Relaxed structures from a DFT study of the asymmetric 35.4° grain boundary (1 -4 1)/(-11 -4 5) (Σ27) in L12 Al3Sc

They can include metastable forms and reference structures, such as a clean host or a free molecule. Learned potentials proposed many of the starting structures, and made any amorphous part.

A form of the boundary (291 Al and 97 Sc atoms), relaxed in r2SCAN:
388
Lattice="13.5538 0 0.0006 -6.1608 15.6828 -0.0127 0.8642 -4.2824 32.0294" pbc="T T T"
Sc 6.777 0 0
Al -3.08 7.841 0
Sc -1.838 10.455 0.008
Al -0.605 13.066 0.014
Al -0.618 1.883 0.461
Al 0.61 4.494 0.466
Al 1.846 7.095 0.486
Al 3.096 9.725 0.485
Al 4.336 12.342 0.485
Al 5.557 14.96 0.482
Al 4.306 1.158 0.948
Sc 5.537 3.784 0.932
Al 6.77 6.402 0.928
Sc 8.014 9.006 0.971
Al -4.312 11.618 0.976
Sc -3.075 14.229 0.989
Al 9.249 0.45 1.428
Al 10.463 3.046 1.418
Al -1.85 5.671 1.434
Al 1.864 13.511 1.447
Al -0.619 8.262 1.478
Al 0.627 10.88 1.47
Sc 1.826 2.311 1.922
Sc 4.3 7.552 1.935
Al 5.559 10.167 1.948
Al 3.071 4.921 1.954
Sc 6.786 12.799 1.972
Al -5.537 15.397 1.968
Al 6.781 1.618 2.398
Al 7.98 4.211 2.409
Al 9.247 6.831 2.388
Al -3.06 9.454 2.42
Al -1.83 12.046 2.434
Al -0.601 14.696 2.414
Sc 11.701 0.866 2.875
Al -0.638 3.478 2.878
Sc 0.589 6.077 2.893
Al 1.841 8.694 2.9
Sc 3.109 11.338 2.894
Al 4.337 13.949 2.92
Al 4.326 2.681 3.311
Al 5.588 5.402 3.318
Al 3.079 0.153 3.393
Al 6.766 7.983 3.364
Al 8.009 10.633 3.397
Al -4.311 13.233 3.421
Al 9.216 2.048 3.84
Sc 10.446 4.657 3.782
Sc 1.895 15.127 3.806
Sc -0.599 9.84 3.908
Al 0.649 12.525 3.879
Al -1.834 7.257 3.984
Al 1.734 3.861 4.327
Al 0.603 1.307 4.412
Al 3.013 6.586 4.37
Al 4.316 9.122 4.368
Al 5.522 11.794 4.402
Al 6.773 14.432 4.426
Sc 9.243 8.432 4.737
Al 5.607 0.576 4.795
Al 8.015 5.827 4.837
Sc -1.836 13.675 4.787
Sc 6.696 3.241 4.922
Al -3.035 11.032 4.881
Al 11.684 2.493 5.223
Al 1.897 10.336 5.174
Al 4.177 4.396 5.323
Al 3.097 12.993 5.333
Al 10.507 -0.091 5.358
Al -0.708 5.161 5.393
Al 0.648 7.605 5.463
Al 6.74 9.57 5.722
Sc 3.19 1.76 5.81
Sc 5.533 6.924 5.813
Sc 7.991 12.298 5.809
Al -4.28 14.889 5.865
Al 8 1.032 6.208
Al 9.202 3.621 6.178
Al -0.552 11.55 6.18
Al 10.388 6.156 6.321
Al 0.697 14.157 6.279
Sc 2.017 5.194 6.813
Al 3.114 7.945 6.839
Sc 4.164 10.64 6.833
Al 5.456 13.37 6.792
Al -0.007 3.183 6.943
Sc -1.703 8.641 6.944
Sc 13.034 0.324 7.004
Al 9.203 10.135 7.028
Al 4.502 -0.61 7.159
Al 8.183 7.563 7.186
Al -2.97 12.64 7.441
Al 10.515 1.736 7.521
Al 7.156 5.139 7.477
Al 1.105 9.721 7.508
Al 4.735 3.839 7.745
Al 1.912 12.312 7.782
Sc 9.314 -0.847 7.902
Al 6.718 10.863 8.056
Al 2.063 2.376 8.214
Sc -1.301 5.66 8.44
Al 1.009 7.233 8.408
Sc 7.351 2.578 8.609
Al 9.828 4.141 8.682
Al -0.508 11.817 8.739
Al 5.925 7.561 8.791
Sc 2.245 -0.397 8.941
Al 4.716 1.26 8.897
Al 7.363 13.567 8.913
Al -2.703 10.393 9.047
Al 3.587 6.109 9.09
Al 8.418 9.094 9.287
Al -1.339 2.905 9.447
Al 1.069 4.554 9.457
Sc 4.699 12.402 9.471
Al 2.418 10.611 9.7
Al 7.09 -0.052 9.751
Al 9.629 1.441 9.885
Al -2.643 7.81 9.912
Sc -0.202 9.243 9.946
Al -1.435 14.143 9.919
Sc 8.445 6.322 10.024
Al 6.004 4.834 10.09
Al -3.861 12.613 10.173
Al 4.857 9.647 10.345
Sc 3.505 3.386 10.394
Sc 12.122 0.187 10.523
Al 1.014 1.763 10.552
Al 7.253 11.237 10.551
Al 2.33 8.119 10.708
Al 9.629 -1.18 10.877
Al -0.193 6.644 10.94
Sc 1.05 12.965 10.89
Al 10.918 5.162 11
Al 8.442 3.644 11.129
Al 5.994 2.157 11.255
Al -1.421 11.479 11.292
Al 3.522 0.642 11.416
Al 1.048 -0.878 11.585
Sc 4.797 7.003 11.589
Al 7.217 8.495 11.601
Sc -3.871 10.006 11.564
Al 2.296 5.524 11.833
Al 5.953 13.347 11.844
Sc -0.179 3.999 11.983
Al 3.501 11.835 12
Al 10.923 2.468 12.082
Al 1.057 10.33 12.216
Al 5.967 -0.515 12.371
Sc 8.404 1.007 12.352
Al -1.428 8.799 12.403
Al 9.676 7.307 12.507
Al 7.211 5.828 12.602
Sc -2.647 13.68 12.622
Al 4.754 4.352 12.762
Al 2.278 2.819 12.925
Al -5.106 12.196 12.858
Sc 5.963 10.678 12.995
Al -0.211 1.307 13.052
Al 3.521 9.17 13.097
Al 10.903 -0.172 13.225
Sc 1.051 7.667 13.322
Al 8.423 -1.679 13.395
Al -1.416 6.154 13.473
Sc 9.671 4.649 13.571
Al -0.169 12.536 13.594
Al 7.199 3.176 13.733
Al -2.639 11.034 13.847
Sc 4.746 1.669 13.867
Al 2.276 0.174 14.032
Al 8.421 9.508 14.002
Al 5.961 8.01 14.091
Sc 13.375 -1.329 14.215
Al 3.523 6.523 14.241
Al 1.063 5.007 14.41
Al 4.742 12.857 14.405
Al -1.411 3.508 14.537
Sc 2.289 11.353 14.586
Al 9.675 2.001 14.691
Al -0.173 9.856 14.77
Al 7.191 0.498 14.864
Sc -2.649 8.355 14.936
Al 4.746 -0.989 15.027
Al 8.435 6.845 15.049
Sc 5.974 5.349 15.191
Al -3.875 13.201 15.232
Al 3.516 3.852 15.353
Al 7.207 11.695 15.405
Sc 1.056 2.347 15.493
Al 12.136 0.836 15.639
Al 4.739 10.184 15.556
Al 2.299 8.687 15.713
Sc 9.661 -0.663 15.816
Al -0.179 7.183 15.879
Al 10.906 5.687 16.014
Al 1.049 13.529 16
Al 8.438 4.191 16.147
Sc -1.402 12.038 16.21
Al 5.96 2.687 16.313
Al -3.878 10.539 16.387
Al 3.52 1.191 16.469
Sc 7.203 9.028 16.533
Al 1.051 -0.32 16.621
Al 4.743 7.523 16.672
Al 12.134 -1.827 16.794
Sc 2.285 6.026 16.834
Al -0.177 4.53 16.977
Al 3.513 12.364 16.999
Sc 10.908 3.02 17.09
Al 1.067 10.877 17.162
Al 8.432 1.519 17.256
Al -1.416 9.374 17.335
Sc 5.969 0.022 17.44
Al 9.669 7.867 17.489
Al 3.517 -1.482 17.621
Al 7.195 6.368 17.616
Al 4.736 4.852 17.784
Sc -5.116 12.704 17.81
Al 2.298 3.365 17.935
Al -0.162 1.867 18.024
Al 5.983 11.201 17.994
Al 10.897 0.341 18.179
Sc 3.513 9.706 18.159
Al 1.06 8.199 18.293
Al 8.427 -1.161 18.432
Sc -1.413 6.726 18.455
Al 9.674 5.221 18.553
Al -0.165 13.054 18.631
Sc 7.208 3.708 18.704
Al -2.645 11.547 18.801
Al 4.737 2.205 18.929
Sc 2.296 0.697 19.031
Al 8.47 10.068 18.974
Al 5.981 8.556 19.101
Al 13.364 -0.821 19.168
Al 3.505 7.023 19.264
Sc 10.906 -2.305 19.404
Al 1.047 5.547 19.424
Al -1.418 4.068 19.519
Al 9.687 2.576 19.622
Sc -0.145 10.368 19.674
Al 2.291 11.89 19.655
Al 7.201 1.045 19.81
Al -2.664 8.907 19.944
Al 4.757 -0.46 20.026
Sc 8.437 7.376 20.043
Al 2.305 -1.972 20.182
Al 5.962 5.851 20.193
Al 1.041 2.88 20.425
Sc 3.461 4.372 20.437
Al 7.211 12.253 20.441
Sc 12.13 1.369 20.462
Al 4.736 10.733 20.61
Al 9.679 -0.104 20.734
Al 2.265 9.218 20.771
Al -0.184 7.731 20.897
Al -2.659 6.213 21.026
Sc 7.208 -1.59 21.136
Al 8.451 4.731 21.086
Al -1.371 12.555 21.149
Al 5.929 3.256 21.318
Al 1.006 0.138 21.474
Al 7.244 9.612 21.474
Sc -3.864 11.188 21.503
Sc 4.754 7.989 21.631
Al 3.402 1.728 21.681
Al 12.119 -1.238 21.853
Al 2.254 6.541 21.936
Sc -0.187 5.053 22.002
Al 9.693 -2.768 22.107
Sc 8.46 2.131 22.08
Al 10.902 3.565 22.113
Al -1.37 9.934 22.141
Al 5.84 0.764 22.326
Al 1.169 11.427 22.275
Sc 3.56 -1.027 22.555
Al 7.19 6.821 22.569
Al 9.598 8.47 22.579
Al -0.159 2.281 22.739
Al 4.671 5.266 22.935
Al 10.962 0.982 22.979
Al 0.896 -2.192 23.113
Al 3.542 10.115 23.129
Sc 6.013 11.772 23.085
Al 2.334 3.814 23.235
Al 8.766 -0.442 23.287
Al -1.569 7.234 23.344
Sc 0.907 8.797 23.416
Al 7.249 4.142 23.618
Sc 9.559 5.715 23.586
Al 6.196 8.999 23.812
Al 1.541 0.512 23.97
Sc -1.055 12.222 24.124
Al 6.346 -0.937 24.244
Al 3.523 7.536 24.281
Al 7.153 1.653 24.518
Al 1.103 6.236 24.549
Al -2.256 9.639 24.504
Al 11.228 -1.265 24.585
Al 0.076 3.812 24.84
Al 3.757 11.985 24.867
Al -0.945 1.24 24.998
Sc -4.775 11.051 25.022
Sc 9.962 2.734 25.082
Al 8.266 8.192 25.083
Al 2.803 -1.995 25.234
Sc 4.095 0.735 25.193
Al 5.145 3.43 25.187
Sc 6.242 6.181 25.213
Al 7.562 -2.783 25.747
Al -2.13 5.219 25.705
Al 8.81 -0.175 25.846
Al -0.944 7.754 25.848
Al 0.259 10.343 25.817
Al 6.377 12.169 26.148
Sc 0.267 -0.923 26.217
Sc 2.726 4.451 26.213
Sc 5.068 9.615 26.216
Al 1.518 1.805 26.304
Al 7.611 3.77 26.563
Al 8.967 6.214 26.632
Al 5.162 -1.618 26.693
Al 4.082 6.979 26.703
Al -2.249 11.466 26.668
Al -3.425 8.882 26.803
Al 6.362 1.038 26.852
Al 11.293 0.343 27.145
Sc 1.563 8.134 27.104
Sc 10.095 -2.3 27.239
Al 0.243 5.548 27.189
Al 2.651 10.799 27.231
Sc -0.984 2.943 27.289
Al 1.485 -3.057 27.599
Al 2.737 -0.419 27.624
Al 7.655 10.068 27.614
Al 3.943 2.253 27.658
Al 5.245 4.789 27.656
Al 6.525 7.514 27.699
Al 10.092 4.118 28.042
Al 7.609 -1.15 28.147
Sc 8.857 1.535 28.118
Sc 6.364 -3.752 28.22
Sc -2.187 6.718 28.243
Al -0.957 9.327 28.186
Al 12.569 -1.858 28.605
Al 0.25 0.742 28.629
Al 5.179 11.222 28.632
Al 1.493 3.392 28.662
Al 2.67 5.973 28.708
Al 3.932 8.694 28.715
Al 3.922 -2.574 29.106
Sc 5.149 0.037 29.132
Al 6.417 2.681 29.126
Sc 7.67 5.298 29.133
Al 8.896 7.897 29.148
Sc -3.443 10.509 29.151
Al 8.86 -3.321 29.612
Al 10.089 -0.671 29.592
Al 11.319 1.921 29.605
Al -0.989 4.544 29.638
Al 0.278 7.164 29.617
Al 1.478 9.757 29.628
Al 7.635 11.66 30.045
Sc 1.473 -1.424 30.054
Al 2.7 1.208 30.078
Sc 3.958 3.823 30.09
Al 5.188 6.454 30.072
Sc 6.432 9.064 30.104
Al 8.878 3.113 30.548
Al 6.394 -2.136 30.579
Al 7.632 0.495 30.556
Al 10.108 5.704 30.592
Al -2.205 8.329 30.608
Al -0.99 10.925 30.598
Sc 11.334 -2.854 31.037
Al 12.57 -0.243 31.05
Sc 0.245 2.369 31.055
Al 1.488 4.973 31.098
Sc 2.722 7.591 31.094
Al 3.952 10.217 31.078
Al 2.701 -3.585 31.544
Al 3.922 -0.967 31.541
Al 5.163 1.65 31.541
Al 6.413 4.28 31.54
Al 7.648 6.881 31.56
Al 8.877 9.492 31.564
Al 8.863 -1.691 32.012
Sc 10.096 0.92 32.018

A form of the boundary (291 Al and 97 Sc atoms), relaxed in r2SCAN:
388
Lattice="13.5538 0 0.005 -6.1608 15.6828 -0.0012 1.1283 -3.5556 32.0938" pbc="T T T"
Sc 6.777 0 0
Al 8.001 2.611 0.027
Sc 9.233 5.227 0.029
Al -3.08 7.841 0
Al -0.614 1.883 0.476
Al 0.616 4.49 0.479
Al 1.849 7.095 0.478
Al 3.091 9.727 0.452
Al 4.326 12.351 0.455
Al 5.549 14.961 0.477
Al 4.312 1.154 0.975
Sc 5.546 3.768 0.983
Al 6.774 6.392 0.977
Sc 8.01 9.001 0.975
Al -4.312 11.626 0.951
Sc -3.067 14.238 0.966
Al -1.85 5.668 1.45
Al -0.619 8.256 1.436
Al 0.622 10.888 1.408
Al 1.855 13.515 1.425
Al 9.241 0.444 1.454
Al 10.458 3.044 1.454
Sc 1.839 2.316 1.946
Sc 4.308 7.557 1.939
Al 5.557 10.167 1.926
Sc 6.775 12.801 1.949
Al -5.533 15.399 1.947
Al 3.088 4.92 1.99
Al 9.245 6.83 2.414
Al -3.072 9.457 2.388
Al -1.837 12.055 2.387
Al -0.611 14.698 2.433
Al 6.789 1.613 2.474
Al 7.981 4.206 2.475
Sc 3.105 11.318 2.824
Sc 11.709 0.88 2.891
Al -0.624 3.494 2.884
Sc 0.6 6.09 2.883
Al 1.851 8.687 2.862
Al 4.309 13.953 2.902
Al 3.091 0.147 3.419
Al 4.34 2.68 3.379
Al 5.598 5.401 3.38
Al 6.767 7.986 3.397
Al 7.992 10.631 3.364
Al -4.304 13.234 3.376
Sc 10.453 4.655 3.823
Sc -0.609 9.824 3.786
Al 0.633 12.489 3.792
Sc 1.868 15.119 3.849
Al 9.216 2.039 3.922
Al -1.831 7.26 3.978
Al 5.5 11.778 4.343
Al 0.628 1.314 4.397
Al 1.737 3.89 4.364
Al 3.026 6.606 4.356
Al 4.331 9.148 4.361
Al 6.765 14.436 4.363
Sc 9.252 8.473 4.734
Al -3.046 11.039 4.787
Sc -1.842 13.65 4.827
Al 5.622 0.545 4.908
Al 8.033 5.851 4.88
Sc 6.728 3.222 5.094
Al 1.887 10.292 5.105
Al 11.726 2.51 5.207
Al 3.073 12.959 5.256
Al 10.453 -0.093 5.372
Al 4.165 4.409 5.366
Al -0.68 5.169 5.396
Al 0.622 7.664 5.42
Sc 7.94 12.305 5.724
Al 6.752 9.605 5.764
Sc 3.161 1.745 5.871
Sc 5.53 6.96 5.888
Al -4.281 14.873 5.892
Al -0.586 11.406 6.031
Al 0.706 13.995 6.224
Al 9.28 3.596 6.277
Al 10.444 6.214 6.329
Al 8.086 0.848 6.568
Al 3.068 8.132 6.713
Al 5.384 13.399 6.656
Sc 2.025 5.374 6.824
Sc 4.193 10.77 6.833
Sc 12.994 0.271 6.858
Al 0.157 3.174 6.925
Sc -1.686 8.781 6.934
Al 9.241 10.26 6.989
Al 8.32 7.721 7.243
Al 4.593 -0.566 7.263
Al -3.206 12.768 7.343
Al 7.315 5.342 7.531
Al 1.269 10.115 7.552
Al 11.107 2.237 7.727
Al 4.873 4.14 7.794
Al 6.742 10.953 8.087
Al 10.43 -0.283 8.19
Al 2.402 13.51 8.235
Al 2.326 2.776 8.276
Al 1.066 7.567 8.379
Sc -1.192 5.915 8.458
Sc -0.378 12.603 8.465
Sc 7.426 2.886 8.727
Al 9.912 4.46 8.71
Al 7.678 13.743 8.677
Al 6.053 7.95 8.789
Al 4.859 1.553 8.855
Sc 2.369 -0.011 8.998
Al 3.728 6.482 9.014
Al -2.565 10.727 8.984
Al 8.583 9.375 9.303
Sc 4.971 12.806 9.445
Al 1.216 4.908 9.519
Al 2.468 11.199 9.618
Al 7.332 0.192 9.659
Al -1.186 3.362 9.7
Al 9.771 1.835 9.927
Al -2.507 8.144 9.929
Sc -0.086 9.663 9.905
Al 4.885 -1.019 10.146
Al 6.128 5.175 10.145
Sc 8.56 6.64 10.072
Al -3.66 12.972 10.176
Al 4.938 10.049 10.329
Sc 12.289 0.568 10.481
Sc 3.666 3.759 10.456
Al 7.434 11.611 10.52
Al 1.196 2.155 10.625
Al 2.457 8.553 10.642
Al 9.778 -0.818 10.883
Al -0.057 7.034 10.945
Al 11.043 5.518 11.048
Sc 1.179 13.389 11.1
Al 8.564 3.996 11.204
Al 6.114 2.499 11.32
Al -1.275 11.886 11.254
Al 3.65 1.038 11.494
Al 1.188 -0.487 11.635
Sc 4.919 7.388 11.574
Al 7.342 8.861 11.605
Sc -3.735 10.367 11.568
Al 2.435 5.923 11.849
Al 6.113 13.731 11.865
Al 3.659 12.215 11.989
Sc -0.03 4.393 12.053
Al 11.059 2.837 12.168
Al 1.207 10.715 12.196
Sc 8.539 1.339 12.352
Al -1.287 9.191 12.399
Al 6.092 -0.121 12.493
Al 9.807 7.68 12.532
Al 7.335 6.202 12.641
Sc -2.533 14.056 12.69
Al 4.897 4.734 12.801
Al -4.969 12.558 12.884
Al 2.422 3.211 12.986
Sc 6.101 11.056 12.984
Al -0.063 1.687 13.102
Al 3.66 9.545 13.098
Al 11.051 0.204 13.257
Sc 1.191 8.058 13.325
Al 8.571 -1.296 13.477
Al -1.282 6.543 13.498
Sc 9.803 5.032 13.622
Al -0.057 12.897 13.652
Al 7.339 3.545 13.771
Sc 4.879 2.059 13.937
Al -2.506 11.405 13.858
Al 8.554 9.876 14.011
Al 2.411 0.559 14.086
Al 6.09 8.384 14.099
Sc 13.521 -0.953 14.254
Al 3.66 6.907 14.259
Al 1.208 5.398 14.445
Al 4.883 13.236 14.42
Al -1.276 3.884 14.585
Sc 2.427 11.728 14.587
Al 9.814 2.377 14.735
Al -0.036 10.23 14.785
Al 7.335 0.886 14.922
Sc -2.514 8.731 14.954
Al 4.88 -0.605 15.081
Al 8.569 7.218 15.079
Sc 6.108 5.724 15.233
Al -3.744 13.58 15.274
Al 3.656 4.233 15.404
Al 7.339 12.067 15.423
Sc 1.198 2.733 15.548
Al 4.878 10.561 15.56
Al 12.277 1.218 15.68
Al 2.432 9.065 15.722
Sc 9.81 -0.28 15.862
Al -0.039 7.568 15.899
Al 7.347 -1.777 16.047
Al -2.51 6.065 16.047
Al 8.572 4.562 16.194
Sc -1.277 12.409 16.231
Al 6.101 3.065 16.371
Al -3.744 10.911 16.414
Al 3.656 1.568 16.534
Sc 7.335 9.396 16.546
Al 1.194 0.063 16.671
Al 4.877 7.896 16.69
Al 12.277 -1.45 16.82
Sc 2.425 6.405 16.86
Al -0.036 4.911 17.015
Al 3.653 12.734 17.012
Sc 11.047 3.398 17.139
Al 1.198 11.244 17.171
Al 8.569 1.899 17.309
Al -1.281 9.753 17.359
Sc 6.107 0.401 17.507
Al 9.809 8.246 17.509
Al 7.326 6.731 17.648
Al 3.65 -1.107 17.673
Al 4.873 5.223 17.835
Sc -4.987 13.083 17.84
Al 2.443 3.745 17.994
Al 6.122 11.57 18.008
Al -0.02 2.253 18.083
Al 11.04 0.725 18.236
Sc 3.655 10.07 18.156
Al 1.195 8.584 18.322
Al 8.591 -0.767 18.442
Sc -1.27 7.097 18.472
Al 9.815 5.586 18.596
Al -0.038 13.425 18.617
Sc 7.342 4.072 18.769
Al -2.518 11.926 18.837
Al 4.874 2.584 18.996
Al 8.597 10.442 18.991
Sc 2.433 1.073 19.109
Al 6.111 8.919 19.107
Al 13.502 -0.429 19.21
Al 3.637 7.396 19.293
Sc 11.067 -1.927 19.403
Al 1.198 5.928 19.453
Al -1.274 4.45 19.562
Al 2.441 12.25 19.601
Al 9.82 2.938 19.694
Sc -0.005 10.79 19.742
Al 7.326 1.415 19.898
Al -2.526 9.292 19.926
Sc 8.564 7.736 20.041
Al 4.874 -0.086 20.105
Al 2.42 -1.602 20.229
Al 6.098 6.206 20.245
Sc 12.269 1.763 20.526
Al 1.192 3.268 20.488
Sc 3.615 4.741 20.52
Al 7.345 12.617 20.459
Al 4.883 11.091 20.6
Al 9.808 0.243 20.84
Al 2.419 9.63 20.774
Al -0.031 8.134 20.89
Sc 7.354 -1.26 20.993
Al -2.51 6.611 21.045
Al 8.59 5.095 21.149
Al -1.245 12.947 21.211
Al 6.076 3.576 21.451
Al 7.337 9.975 21.468
Al 1.099 0.518 21.573
Sc 4.867 8.37 21.638
Sc -3.756 11.561 21.613
Al 3.595 2.08 21.765
Al 12.193 -0.843 21.917
Al 2.406 6.954 21.948
Al 3.648 13.148 21.947
Sc -0.027 5.49 22.021
Sc 8.62 2.467 22.189
Al 11.04 3.986 22.165
Al -1.238 10.295 22.167
Al 9.72 8.767 22.394
Al 1.201 11.937 22.435
Al 6.065 0.931 22.476
Sc 3.562 -0.676 22.648
Al 7.317 7.221 22.574
Al -0.049 2.755 22.79
Al 11.098 1.402 23.11
Al 4.805 5.648 23.08
Sc 6.165 12.14 23.096
Al 3.675 10.576 23.238
Al 2.48 4.179 23.305
Al 0.855 -1.614 23.416
Al -1.379 7.669 23.384
Sc 1.107 9.243 23.366
Sc 8.911 -0.473 23.629
Sc 9.726 6.215 23.636
Al 7.468 4.563 23.714
Al 6.207 9.353 23.818
Al 6.131 -1.38 23.858
Al -1.897 12.413 23.904
Al 1.791 1.176 24.007
Al 3.66 7.99 24.299
Al -2.574 9.892 24.367
Al 7.264 2.014 24.542
Al 1.219 6.787 24.562
Al 11.739 -0.639 24.75
Al 3.941 12.696 24.831
Al 0.213 4.408 24.851
Al -0.708 1.869 25.104
Sc 10.219 3.348 25.16
Al 8.376 8.955 25.168
Sc -4.461 11.858 25.236
Sc 4.34 1.359 25.261
Sc 6.509 6.755 25.269
Al 3.149 -1.27 25.437
Al 5.465 3.998 25.381
Al 0.447 11.281 25.526
Al -1.911 5.915 25.765
Al -0.747 8.533 25.817
Al 7.827 -1.865 25.87
Al 9.12 0.723 26.062
Al 12.815 -2.744 26.202
Sc 3.004 5.169 26.205
Sc 5.372 10.385 26.223
Al 1.781 2.524 26.33
Sc 0.593 -0.176 26.369
Al 7.912 4.466 26.674
Al 9.213 6.96 26.698
Al 4.368 7.72 26.727
Al -1.919 12.223 26.721
Al 5.46 -0.83 26.838
Al -3.192 9.619 26.887
Al 6.646 1.838 26.989
Sc 1.805 8.907 27
Al 0.5 6.278 27.214
Al 2.911 11.584 27.185
Sc 10.375 -1.521 27.266
Al 11.579 1.09 27.307
Sc -0.719 3.656 27.359
Al 1.768 -2.307 27.731
Al 4.202 2.982 27.733
Al 5.508 5.523 27.738
Al 6.797 8.239 27.73
Al 7.905 10.815 27.697
Al 3.033 0.351 27.751
Al 10.364 4.869 28.116
Sc 6.665 -2.99 28.244
Al -0.683 10.09 28.171
Al 7.901 -0.359 28.302
Sc 9.143 2.305 28.308
Sc -1.92 7.474 28.27
Al 12.837 -1.105 28.718
Al 0.541 1.498 28.73
Al 1.766 4.144 28.696
Al 2.936 6.728 28.713
Al 4.193 9.449 28.715
Al 5.442 11.982 28.675
Al 4.224 -1.824 29.192
Al 6.683 3.442 29.231
Sc 7.934 6.04 29.21
Al 9.158 8.635 29.209
Sc -3.176 11.249 29.203
Sc 5.429 0.811 29.27
Al 0.552 7.923 29.618
Al 1.744 10.516 29.62
Al 9.145 -2.569 29.661
Al 10.37 0.074 29.706
Al 11.605 2.673 29.706
Al -0.712 5.299 29.679
Al 14.067 -3.27 30.147
Sc 1.758 -0.672 30.145
Al 5.445 7.21 30.103
Sc 6.694 9.814 30.147
Al 2.977 1.963 30.168
Sc 4.225 4.573 30.155
Al 10.383 6.461 30.644
Al -1.925 9.086 30.64
Al -0.707 11.686 30.64
Al 6.678 -1.386 30.668
Al 7.911 1.241 30.686
Al 9.153 3.873 30.658
Sc 11.6 -2.109 31.128
Al 12.846 0.503 31.143
Sc 0.524 3.128 31.119
Al 1.759 5.737 31.116
Sc 2.988 8.361 31.111
Al 4.222 10.975 31.119
Al 2.984 -2.831 31.616
Al 4.207 -0.222 31.639
Al 5.442 2.402 31.642
Al 6.684 5.034 31.616
Al 7.917 7.639 31.615
Al 9.148 10.246 31.617
Sc -0.7 6.902 32.064
Al 0.532 9.518 32.067
